Relaxed surfaces of YTa2NO5 (P21)

Miller indices refer to the conventional cell with roughly a = 10.5 Å, b = 11.2 Å, c = 7.5 Å, beta = 90.0°. A slab's termination, or an adsorbate's site, needn't be the most stable one. Unless it was free, the lattice is the bulk crystal's, which may come from another functional.

A (001) slab (16 N, 80 O, 32 Ta and 16 Y atoms), relaxed in r2SCAN:
144
Lattice="10.4791 0 0 0 11.2446 0 0 0 30.3037" pbc="T T F"
O 7.525 4.424 7.536
O 2.34 4.272 7.647
O 1.532 7.101 7.707
O 7.11 7.345 7.674
Y 3.429 6.151 7.842
Y 8.862 6.086 7.876
N 4.514 8.139 8.732
O 5.568 2.571 8.806
O 0.491 2.409 8.869
O 9.698 8.032 8.937
O 10.128 10.93 8.978
O 5.245 5.494 9.115
Ta 1.489 3.939 9.237
Ta 6.837 3.986 9.198
O 0.003 5.225 9.156
O 5.074 11.079 9.226
Ta 6.197 7.32 9.275
Ta 1.077 7.362 9.554
Ta 3.748 9.647 9.652
Ta 8.968 9.653 9.72
Ta 9.447 1.504 9.784
Ta 4.247 1.555 9.778
O 7.756 5.842 9.79
O 2.525 5.895 9.845
O 2.725 0.332 9.855
N 8.379 3.092 9.886
N 1.922 9.027 9.907
O 7.932 0.145 10.006
O 3.18 3.169 10.029
O 7.141 8.931 9.98
O 6.114 4.036 11.337
Y 9.35 5.047 11.282
Y 4.158 5.135 11.308
N 0.309 6.903 11.35
O 5.627 6.987 11.316
O 0.986 3.979 11.369
O 4.369 9.598 11.436
Y 1.225 10.755 11.437
O 4.943 1.342 11.465
N 10.194 1.27 11.456
O 9.602 9.603 11.455
Y 6.373 10.739 11.466
O 3.321 3.244 12.781
N 8.545 3.294 12.752
N 1.993 8.889 12.79
O 7.234 8.888 12.751
O 2.559 5.834 12.923
O 7.831 5.968 12.884
O 7.973 0.202 12.996
O 2.739 0.256 12.994
Ta 1.075 7.231 13.038
Ta 6.341 7.185 13.056
Ta 9.36 1.685 13.234
Ta 6.758 3.931 13.178
Ta 1.488 4.008 13.186
Ta 4.223 1.651 13.425
Ta 3.632 9.62 13.444
O 5.317 5.44 13.513
Ta 8.986 9.661 13.486
O 0.071 5.26 13.61
O 5.203 11.014 13.618
O 10.472 10.849 13.685
N 5.953 2.344 13.841
O 0.721 2.351 13.799
O 4.622 7.994 13.759
O 9.794 7.961 13.801
O 2.279 4.267 15.105
O 7.434 4.396 15.079
Y 3.689 6.144 15.092
Y 8.991 6.1 15.095
O 1.617 7.125 15.145
O 6.962 7.248 15.081
Y 1.514 0.478 15.209
Y 6.815 0.522 15.212
O 8.888 1.503 15.158
O 3.543 1.625 15.223
O 8.226 9.89 15.199
O 3.071 10.018 15.225
O 0.711 2.339 16.502
O 5.882 2.372 16.545
N 4.551 7.967 16.463
O 9.784 7.974 16.505
O 0.032 5.227 16.618
O 5.301 5.392 16.686
O 10.434 10.882 16.694
Ta 1.519 4.038 16.818
O 5.187 11.062 16.791
Ta 6.873 3.998 16.86
Ta 6.281 7.273 16.879
Ta 1.145 7.307 17.07
Ta 3.746 9.553 17.126
Ta 9.017 9.631 17.117
Ta 4.164 1.563 17.248
Ta 9.43 1.609 17.266
O 2.532 5.825 17.307
O 7.765 5.878 17.31
O 7.946 0.212 17.38
O 2.674 0.346 17.419
N 8.511 3.266 17.514
O 7.183 8.866 17.523
O 3.271 3.266 17.553
N 1.96 8.917 17.551
O 0.902 3.981 18.848
Y 4.132 5.116 18.838
N 0.31 6.893 18.848
O 5.562 6.964 18.839
O 6.136 3.975 18.868
Y 9.28 5.132 18.867
O 9.519 9.601 18.935
N 10.195 1.281 18.954
O 4.877 1.365 18.988
O 4.39 9.658 18.966
Y 1.155 10.67 19.021
Y 6.347 10.757 18.996
O 3.363 3.309 20.324
O 2.572 5.767 20.298
O 7.325 8.791 20.274
N 8.583 3.405 20.397
O 7.78 5.954 20.448
N 2.126 8.715 20.417
O 2.749 0.219 20.514
O 7.98 0.273 20.459
Ta 1.058 7.127 20.52
Ta 6.257 7.178 20.526
Ta 1.537 4.031 20.584
Ta 9.427 1.74 20.75
Ta 6.757 4.025 20.651
Ta 4.308 1.697 21.029
O 5.43 5.457 21.078
Ta 3.667 9.608 21.105
Ta 9.016 9.561 21.067
O 0.022 10.847 21.148
O 5.26 11.116 21.189
O 0.377 5.308 21.325
O 0.807 2.41 21.367
O 10.013 8.032 21.435
O 4.937 8.194 21.498
N 5.99 2.517 21.572
Y 1.643 0.464 22.428
Y 7.076 0.528 22.462
O 8.973 1.479 22.597
O 3.395 1.723 22.629
O 8.164 9.894 22.656
O 2.979 10.046 22.767

A (001) slab (16 N, 80 O, 32 Ta and 16 Y atoms), relaxed in r2SCAN with the first 56 atoms held:
144
Lattice="10.4791 0 0 0 11.2446 0 0 0 28.9721" pbc="T T F"
O 3.32 3.279 12.777
N 8.543 3.312 12.79
N 1.962 8.907 12.804
O 7.172 8.902 12.783
O 7.943 0.222 12.976
O 2.702 0.274 12.984
O 2.569 5.855 12.974
O 7.847 5.994 12.954
Ta 1.103 7.258 13.139
Ta 9.372 1.664 13.151
Ta 6.363 7.203 13.232
Ta 4.24 1.635 13.273
Ta 6.795 3.936 13.324
Ta 1.521 4.016 13.334
Ta 3.656 9.629 13.311
Ta 8.987 9.648 13.343
O 0.064 5.247 13.636
O 5.32 5.439 13.574
O 10.45 10.855 13.637
O 5.202 11.026 13.579
O 0.724 2.347 13.792
N 5.941 2.337 13.83
O 4.591 8.001 13.775
O 9.777 7.971 13.802
Y 1.525 0.476 15.142
O 7.416 4.407 15.145
O 6.957 7.258 15.142
Y 6.822 0.523 15.152
O 8.909 1.489 15.151
O 3.548 1.636 15.163
O 2.27 4.267 15.15
Y 3.683 6.145 15.152
Y 8.98 6.099 15.163
O 1.595 7.111 15.154
O 8.234 9.889 15.154
O 3.089 10.03 15.16
O 0.727 2.349 16.503
O 5.914 2.378 16.53
N 4.564 7.959 16.474
O 9.781 7.969 16.513
O 0.054 5.233 16.668
O 5.302 5.403 16.726
O 10.44 10.869 16.669
O 5.185 11.061 16.731
Ta 1.518 4.025 16.962
Ta 6.849 4.007 16.994
Ta 6.264 7.257 17.032
Ta 3.71 9.558 16.981
Ta 8.984 9.639 16.971
Ta 4.142 1.581 17.073
Ta 9.401 1.636 17.166
Ta 1.133 7.287 17.153
O 7.936 0.232 17.331
O 2.562 5.844 17.329
O 7.802 5.896 17.321
O 2.658 0.372 17.351
O 2.348 4.365 7.732
O 7.52 4.455 7.678
O 8.123 10.01 7.744
O 2.954 10.139 7.679
O 8.809 1.54 7.815
O 3.413 1.695 7.817
O 1.622 7.135 7.801
O 7.135 7.311 7.81
Y 6.963 0.571 7.95
Y 3.511 6.209 7.926
Y 1.602 0.501 7.973
Y 8.887 6.1 7.975
N 4.592 8.047 8.845
O 5.889 2.429 8.936
O 0.698 2.401 8.991
O 9.777 8.017 8.998
O 0.062 5.249 9.245
O 10.408 10.893 9.235
O 5.309 5.449 9.255
Ta 3.657 9.635 9.332
O 5.165 11.102 9.268
Ta 1.594 4.067 9.365
Ta 6.879 4.07 9.373
Ta 8.885 9.675 9.376
Ta 4.121 1.666 9.522
Ta 6.279 7.337 9.454
Ta 9.38 1.722 9.667
Ta 1.118 7.369 9.653
O 2.574 5.908 9.94
O 7.814 5.913 9.923
O 7.898 0.291 9.952
O 2.637 0.41 9.954
O 3.349 3.341 10.111
N 8.519 3.33 10.069
N 1.962 8.981 10.053
O 7.151 8.959 10.117
Y 9.411 5.089 11.41
Y 4.214 5.156 11.406
Y 1.086 10.719 11.421
Y 6.279 10.764 11.428
N 10.14 1.299 11.468
O 4.833 1.358 11.46
O 1.048 4.007 11.482
O 6.171 4.058 11.457
N 0.348 6.922 11.455
O 5.677 6.986 11.461
O 9.447 9.631 11.482
O 4.302 9.688 11.462
N 8.509 3.24 17.618
N 1.986 8.899 17.633
O 3.298 3.251 17.665
O 7.219 8.863 17.706
Y 4.079 5.137 18.83
N 10.247 1.292 18.939
O 5.014 1.384 18.926
Y 9.289 5.104 18.905
N 0.345 6.872 18.948
O 4.444 9.624 18.934
O 0.913 3.977 18.954
O 6.105 4.064 18.984
O 5.555 6.922 19.006
O 9.652 9.584 18.952
Y 1.276 10.733 19.035
Y 6.459 10.783 18.971
O 7.866 6.049 20.275
O 8.061 0.158 20.424
O 2.61 5.757 20.364
N 2.131 8.792 20.528
O 2.858 0.195 20.589
Ta 9.512 1.553 20.612
O 3.218 3.133 20.56
N 8.515 3.244 20.563
Ta 1.099 7.119 20.61
Ta 4.431 1.536 20.7
Ta 1.479 3.973 20.74
Ta 6.354 7.137 20.685
O 7.365 8.831 20.681
Ta 3.836 9.606 20.721
Ta 9.16 9.613 20.75
Ta 6.755 3.962 20.802
O 5.259 11.05 21.096
O 10.346 10.983 21.314
O 0.595 2.489 21.469
O 0.428 5.377 21.476
O 10.039 8.12 21.462
O 4.877 8.216 21.495
N 5.771 2.563 21.559
O 5.812 5.547 21.608

A (110) slab (16 N, 80 O, 32 Ta and 16 Y atoms), relaxed in r2SCAN with the first 62 atoms held:
144
Lattice="7.4917 0 0 0.0178 15.3705 0 0 0 30.3829" pbc="T T F"
Ta 5.674 2.586 11.971
Ta 1.853 2.671 11.958
Ta 1.908 6.095 12.257
Ta 5.6 6.206 12.297
O 3.779 3.012 12.509
O 2.199 8.139 12.455
O 1.387 13.056 12.528
O 6.168 13.058 12.527
O 2.221 0.446 12.591
O 5.346 0.554 12.562
O 5.324 8.103 12.56
O 0.019 6.569 12.767
Y 3.769 9.786 13.075
Y 0.044 8.796 13.457
O 3.781 12.057 13.878
O 5.152 5.516 14.048
O 1.551 10.487 14.001
O 6.011 10.487 14.022
O 0.034 0.132 14.106
O 1.605 2.577 14.062
O 5.945 2.618 14.054
O 2.405 5.519 14.051
Ta 1.848 12.368 14.248
Ta 5.711 12.381 14.249
Ta 1.945 0.575 14.501
Ta 5.637 0.607 14.614
Y 3.785 3.57 14.708
O 3.764 1.231 14.848
O 0.038 12.706 14.966
O 5.158 14.147 15.063
O 2.411 14.15 15.067
O 1.395 7.972 15.316
O 6.176 7.971 15.319
N 3.776 9.482 15.366
O 0.034 5.515 15.495
Y 0.029 3.178 15.743
Ta 1.852 6.207 15.871
Ta 5.715 6.207 15.884
O 3.782 6.554 16.219
Ta 2.039 9.719 16.19
Ta 5.516 9.725 16.154
O 1.405 1.2 16.342
N 6.198 1.252 16.336
O 2.217 11.748 16.251
O 5.353 11.751 16.269
O 2.21 4.147 16.357
O 5.346 4.165 16.361
O 0.04 10.165 16.411
Y 3.778 13.354 16.961
Y 0.042 12.295 17.279
O 3.766 0.139 17.672
O 1.552 6.3 17.775
O 6.012 6.321 17.777
O 0.031 3.894 17.928
N 2.401 9.078 17.918
N 5.182 9.104 17.906
O 1.618 13.94 17.957
O 5.958 13.93 17.997
Ta 1.871 0.645 18.136
Ta 5.693 0.665 18.052
Ta 2.047 4.12 18.386
Ta 5.524 4.084 18.389
N 3.772 2.586 7.639
O 0.043 13.771 7.611
O 1.536 0.798 7.741
O 6.006 0.806 7.717
Y 7.501 11.245 8.341
Ta 1.808 14.422 8.298
Ta 5.765 14.432 8.293
O 3.787 14.582 8.275
O 0.031 3.091 8.419
Ta 2.068 2.642 8.478
Ta 5.478 2.644 8.46
N 6.149 9.525 8.628
O 2.128 4.61 8.727
O 1.429 9.548 8.723
O 2.056 12.416 8.72
O 5.516 12.441 8.707
O 5.424 4.598 8.764
Y 3.773 5.959 9.439
Y 0.041 5.06 9.613
O 3.748 8.215 9.887
O 1.56 14.661 10.113
O 6.012 14.688 10.102
N 5.173 2.012 10.242
Ta 5.687 8.878 10.234
N 2.387 1.998 10.251
O 1.591 6.754 10.325
Ta 1.872 8.855 10.339
O 5.945 6.724 10.365
O 0.035 12.195 10.388
Ta 5.487 12.25 10.69
Ta 2.085 12.283 10.696
Y 3.775 0.107 10.844
N 3.789 13.171 11.001
O 0.028 8.941 11.142
N 2.417 10.532 11.224
N 5.133 10.524 11.243
N 1.304 4.411 11.559
O 6.168 4.392 11.626
O 3.78 5.806 11.68
Y 0.025 14.943 11.826
O 0.032 1.87 11.863
Y 3.777 7.201 18.423
N 3.785 4.891 18.746
O 0.023 0.814 18.832
N 2.387 2.344 18.926
N 5.159 2.33 18.957
N 1.344 11.577 19.198
O 6.156 11.572 19.185
O 3.794 13.137 19.337
Y 0.038 6.711 19.364
O 0.025 8.975 19.592
Ta 1.837 9.848 19.597
Ta 5.711 9.814 19.584
O 3.801 10.12 20.078
Ta 1.927 13.263 20.053
Ta 5.606 13.387 20.079
O 1.346 4.819 20.208
O 6.21 4.825 20.2
O 5.332 7.506 20.25
O 2.203 15.337 20.203
O 2.236 7.437 20.276
O 5.339 15.299 20.379
O 0.04 13.836 20.553
Y 3.77 1.646 20.723
Y 0.035 0.765 20.973
O 5.181 12.525 21.642
O 1.832 9.654 21.727
O 5.752 9.664 21.731
O 2.434 12.572 21.683
O 1.645 2.264 21.78
O 5.916 2.273 21.784
O 3.777 3.797 21.819
Ta 1.792 4.184 21.893
Ta 5.761 4.183 21.883
Ta 2 7.723 22.071
Ta 5.568 7.738 22.066
Y 3.785 10.873 22.107
O 0.037 7.54 22.157
O 0.03 4.279 22.675
O 2.226 5.913 22.724
O 5.332 5.926 22.697
O 3.788 8.272 22.798

A (100) slab (8 N, 40 O, 16 Ta and 8 Y atoms), relaxed in r2SCAN:
72
Lattice="7.4917 0 0 0 11.2446 0 0 0 25.7012" pbc="T T F"
O 1.635 5.958 7.747
N 3.757 3.942 7.836
O 5.865 5.977 7.77
O 1.377 8.951 8.385
O 6.071 8.984 8.404
O 0.007 3.869 8.497
Ta 2.013 4.156 8.63
Ta 5.498 4.18 8.621
Y 3.769 0.802 9.024
Ta 1.815 7.29 9.034
O 3.746 7.303 8.969
Ta 5.667 7.319 9.058
Y 7.483 10.473 9.267
N 2.192 2.282 9.465
N 5.345 2.297 9.476
O 0.003 6.919 9.887
O 5.327 5.229 10.213
O 2.178 5.255 10.189
O 2.225 10.841 10.232
O 5.327 10.941 10.286
O 0.025 1.107 10.708
O 2.319 7.94 11.039
O 5.196 7.931 11.046
Ta 5.725 1.654 11.23
O 0.03 9.596 11.23
Ta 1.799 1.715 11.264
Y 7.49 5.213 11.374
Y 3.743 6.159 11.736
O 3.767 1.516 11.781
Ta 1.976 9.647 11.773
Ta 5.608 9.589 11.892
N 1.304 3.325 12.103
O 6.12 3.29 12.151
O 3.758 9.923 12.498
O 1.6 0.214 12.772
O 5.936 0.25 12.794
O 5.909 5.837 12.929
O 1.573 5.872 12.907
O 3.752 4.3 13.203
O 1.39 8.912 13.551
N 6.206 8.948 13.598
Ta 1.902 3.966 13.809
Ta 5.534 4.025 13.929
O 3.743 7.138 13.92
Y 3.767 0.537 13.965
Y 0.019 10.836 14.327
Ta 5.71 7.337 14.437
O 7.479 3.973 14.471
Ta 1.785 7.277 14.472
O 2.314 2.308 14.656
O 5.19 2.317 14.662
O 7.485 6.73 14.993
O 2.182 5.319 15.415
O 5.284 5.219 15.469
O 2.183 10.851 15.488
O 5.332 10.877 15.512
O 0.015 1.297 15.814
N 2.165 7.919 16.225
N 5.318 7.905 16.236
Y 0.027 4.85 16.434
Ta 1.843 1.696 16.643
O 3.764 1.681 16.732
Ta 5.695 1.668 16.667
Y 3.741 6.424 16.677
Ta 2.011 9.802 17.08
Ta 5.497 9.778 17.071
O 0.011 9.492 17.204
O 6.132 3.328 17.316
O 1.438 3.361 17.297
O 1.644 0.354 17.932
N 3.752 9.564 17.866
O 5.875 0.335 17.954
